Relaxed structures: Pnma SrY2O4(001) on F-43m SiGe(110)

2 cells of SrY2O4(001) on 3 of SiGe(110), with [010] along [1-1-2]; the film is strained by −0.5% and −4.5% in the plane and +1.4% along its normal. The learned potential PET-MAD placed the film on the substrate, for up to three pairs of terminations. DFT then relaxed up to 6 Å on each side of the interface, with the rest of the substrate held and the rest of the film rigid, and the same atoms of each slab alone.

The interface (36 Ge, 6 H, 64 O, 36 Si, 16 Sr and 32 Y atoms), relaxed in r2SCAN+rVV10:
190
Lattice="3.9106 5.5305 0 -7.8213 5.5305 0 0 0 60.48" pbc="T T F"
H -1.949 3.64 6.543
H 1.962 3.64 6.543
H -1.949 9.171 6.543
H 0.014 0.519 6.573
H -3.897 6.05 6.573
H 0.014 6.05 6.573
Si 0.007 1.399 7.781
Ge -1.948 2.748 7.796
Si -3.903 6.929 7.781
Si 0.007 6.929 7.781
Ge -5.858 8.278 7.796
Ge -1.948 8.278 7.796
Si -5.86 4.153 9.715
Si -1.95 4.153 9.715
Si 1.961 4.153 9.715
Ge -7.814 5.533 9.716
Ge -3.903 5.533 9.716
Ge 0.007 5.533 9.716
Si 0.003 1.384 11.669
Ge -1.952 2.767 11.67
Si -3.908 6.914 11.669
Si 0.003 6.914 11.669
Ge -5.862 8.297 11.67
Ge -1.952 8.297 11.67
Ge 0 0 13.624
Si -5.866 4.148 13.624
Si -1.955 4.148 13.624
Si 1.955 4.148 13.624
Ge -3.911 5.53 13.624
Ge 0 5.531 13.624
Si 0 1.383 15.58
Ge -1.955 2.765 15.58
Ge 1.955 2.765 15.58
Si -3.911 6.913 15.58
Si 0 6.913 15.58
Ge -1.955 8.296 15.58
Ge 0 0 17.535
Si -5.866 4.148 17.535
Si -1.955 4.148 17.535
Si 1.955 4.148 17.535
Ge -3.911 5.53 17.535
Ge 0 5.531 17.535
Si 0 1.383 19.49
Ge -1.955 2.765 19.49
Ge 1.955 2.765 19.49
Si -3.911 6.913 19.49
Si 0 6.913 19.49
Ge -1.955 8.296 19.49
Ge 0 0 21.446
Si -5.866 4.148 21.446
Si -1.955 4.148 21.446
Si 1.955 4.148 21.446
Ge -3.911 5.53 21.446
Ge 0 5.531 21.446
Si 0 1.383 23.401
Ge -1.955 2.765 23.401
Ge 1.955 2.765 23.401
Si -3.911 6.913 23.401
Si 0 6.913 23.401
Ge -1.955 8.296 23.401
Si 1.96 4.16 25.327
Ge -0.009 5.517 25.349
Ge -3.899 11.05 25.331
Si -5.844 4.146 25.401
Si -1.96 4.133 25.367
Ge -3.893 5.542 25.366
Ge 1.944 2.755 27.232
Si 0.032 1.324 27.291
Ge -1.94 2.696 27.303
Si -0.012 6.911 27.302
Si -3.898 6.956 27.296
Ge -1.939 8.333 27.434
Ge 0.026 5.341 29.114
Si -2.116 4.202 29.152
Ge -0.02 0.096 29.32
Si 2.107 3.935 29.273
Si -5.797 4.327 29.351
Ge -3.894 5.807 29.362
O -2.185 3.516 30.721
O -0.189 6.271 30.805
O -1.751 9.221 30.998
Sr -0.262 2.262 31.53
Sr 1.598 5.067 31.904
Y -1.942 5.473 32.038
Y 0.065 8.139 31.986
Y -3.764 8.685 32.011
Y -5.489 5.841 32.218
O -5.9 8.084 32.499
O -3.793 10.925 32.514
O -3.569 6.688 32.557
O -2.191 1.556 33.228
O -0.374 4.341 33.242
O -3.425 4.227 33.446
O -1.206 7.188 33.523
O -3.738 8.831 34.314
O -5.682 5.956 34.414
Y -1.772 3.249 34.732
Y 3.842 5.51 34.731
Y 1.901 2.711 34.752
Y 0.175 6.037 34.811
Sr -3.311 6.444 35.087
Sr -1.363 9.167 35.245
O 1.841 4.824 35.549
O -0.108 2.097 35.586
O -1.327 5.006 35.997
O 0.689 7.757 36.043
O -5.215 7.758 36.809
O -3.26 10.523 36.809
O -4.017 4.844 37.261
O -2.062 7.609 37.261
Sr 0.582 3.661 37.592
Sr 2.537 6.426 37.592
Y -2.038 5.513 38.125
Y -5.685 6.02 38.076
Y -0.083 8.278 38.125
Y -3.73 8.785 38.076
O -1.773 3.257 38.483
O 0.183 6.022 38.483
O 0.523 1.624 39.271
O 2.478 4.389 39.271
O -4.206 7.056 39.584
O -2.251 9.821 39.584
O -1.91 5.423 40.371
O 0.046 8.188 40.371
Y -1.646 3.166 40.731
Y 0.309 5.931 40.731
Y -5.821 8.189 40.78
Y -3.866 10.954 40.78
Sr -4.265 5.019 41.263
Sr -2.31 7.785 41.263
O 0.334 3.835 41.596
O 2.29 6.6 41.596
O -6.287 6.45 42.044
O -4.331 9.215 42.044
O -2.377 3.685 42.837
O -0.421 6.45 42.837
O -3.577 6.599 43.285
O -1.621 9.365 43.285
Sr -0.352 2.255 43.619
Sr 1.603 5.02 43.619
Y -1.911 5.423 44.102
Y 0.045 8.189 44.102
Y -5.558 5.93 44.152
Y -3.603 8.695 44.152
O -5.82 8.187 44.51
O -3.865 10.952 44.51
O -0.295 4.29 45.298
O 1.66 7.055 45.298
O -3.388 4.39 45.61
O -1.432 7.156 45.61
O -5.684 6.021 46.399
O -3.729 8.787 46.399
Y 1.873 2.747 46.757
Y -1.774 3.255 46.806
Y 3.829 5.512 46.757
Y 0.181 6.02 46.806
Sr -3.329 6.425 47.29
Sr -1.374 9.191 47.29
O -0.107 2.079 47.622
O 1.848 4.844 47.622
O -1.307 4.994 48.072
O 0.649 7.759 48.072
O -5.215 7.758 48.862
O -3.26 10.523 48.862
O -4.012 4.833 49.271
O -2.057 7.599 49.271
Sr 0.615 3.64 49.638
Sr 2.57 6.405 49.638
Y -5.681 6.014 50.134
Y -3.726 8.779 50.134
Y -2.045 5.516 50.172
Y -0.09 8.281 50.172
O -1.767 3.248 50.461
O 0.188 6.013 50.461
O 0.529 1.624 51.351
O 2.485 4.389 51.351
O -4.033 6.923 51.523
O -2.078 9.688 51.523
O -1.759 5.315 52.54
O 0.196 8.081 52.54
Y -1.349 2.952 52.604
Y 0.607 5.717 52.604
Y -5.687 8.095 53.013
Y -3.732 10.861 53.013
Sr -4.136 4.922 53.106
Sr -2.181 7.688 53.106
O 0.419 3.776 53.49
O 2.374 6.541 53.49
O -5.886 6.163 53.909
O -3.931 8.928 53.909

The strained slab of Pnma SrY2O4(001) alone (64 O, 16 Sr and 32 Y atoms), relaxed in r2SCAN+rVV10:
112
Lattice="3.9106 5.5305 0 -7.8213 5.5305 0 0 0 36" pbc="T T F"
O -1.971 3.393 6.545
O -0.015 6.158 6.545
O -3.473 6.529 6.956
O -1.518 9.294 6.956
Sr -0.224 2.157 7.34
Sr 1.732 4.923 7.34
Y -1.763 5.32 7.451
Y 0.192 8.085 7.451
Y -5.248 5.71 7.823
Y -3.293 8.475 7.823
O -5.661 8.076 7.897
O -3.705 10.841 7.897
O -0.117 4.156 8.91
O 1.838 6.922 8.91
O -3.358 4.374 9.094
O -1.403 7.139 9.094
O -5.656 5.998 9.967
O -3.701 8.763 9.967
Y 1.888 2.737 10.261
Y -1.753 3.239 10.311
Y 3.844 5.502 10.261
Y 0.202 6.004 10.311
Sr -3.281 6.393 10.813
Sr -1.325 9.158 10.813
O -0.079 2.054 11.151
O 1.876 4.819 11.151
O -1.276 4.976 11.581
O 0.68 7.741 11.581
O -5.197 7.744 12.366
O -3.242 10.509 12.366
O -3.999 4.83 12.819
O -2.044 7.596 12.819
Sr 0.6 3.647 13.15
Sr 2.555 6.412 13.15
Y -5.667 6.006 13.633
Y -3.712 8.772 13.633
Y -2.02 5.499 13.682
Y -0.065 8.264 13.682
O -1.755 3.243 14.041
O 0.2 6.008 14.041
O 0.541 1.61 14.828
O 2.496 4.375 14.828
O -4.188 7.042 15.141
O -2.233 9.807 15.141
O -1.892 5.409 15.929
O 0.064 8.174 15.929
Y -1.628 3.152 16.288
Y 0.327 5.917 16.288
Y -5.803 8.175 16.337
Y -3.848 10.94 16.337
Sr -4.248 5.005 16.82
Sr -2.292 7.771 16.82
O 0.352 3.821 17.154
O 2.307 6.587 17.154
O -6.269 6.436 17.602
O -4.313 9.201 17.602
O -2.359 3.671 18.394
O -0.403 6.436 18.394
O -3.559 6.586 18.842
O -1.604 9.351 18.842
Sr -0.334 2.241 19.176
Sr 1.621 5.006 19.176
Y -1.893 5.41 19.659
Y -5.54 5.916 19.709
Y 0.063 8.175 19.659
Y -3.585 8.681 19.709
O -5.803 8.173 20.067
O -3.847 10.938 20.067
O -0.277 4.276 20.856
O 1.678 7.042 20.856
O -3.37 4.377 21.168
O -1.414 7.142 21.168
O -5.666 6.008 21.956
O -3.711 8.773 21.956
Y 1.891 2.733 22.315
Y 3.846 5.498 22.315
Y -1.756 3.241 22.364
Y 0.199 6.006 22.364
Sr -3.311 6.412 22.847
Sr -1.356 9.177 22.847
O -0.089 2.065 23.179
O 1.866 4.83 23.179
O -1.289 4.98 23.629
O 0.666 7.745 23.629
O -5.197 7.744 24.42
O -3.242 10.509 24.42
O -3.994 4.82 24.828
O -2.039 7.585 24.828
Sr 0.633 3.626 25.195
Sr 2.588 6.391 25.195
Y -2.027 5.502 25.73
Y -5.664 6 25.692
Y -0.072 8.267 25.73
Y -3.708 8.765 25.692
O -1.749 3.234 26.018
O 0.206 5.999 26.018
O 0.547 1.61 26.909
O 2.502 4.375 26.909
O -4.015 6.909 27.08
O -2.06 9.675 27.08
O -1.741 5.302 28.098
O 0.214 8.067 28.098
Y -1.331 2.938 28.161
Y 0.625 5.704 28.161
Y -5.669 8.082 28.57
Y -3.714 10.847 28.57
Sr -4.118 4.909 28.664
Sr -2.163 7.674 28.664
O 0.437 3.762 29.047
O 2.392 6.527 29.047
O -5.868 6.149 29.467
O -3.913 8.914 29.467
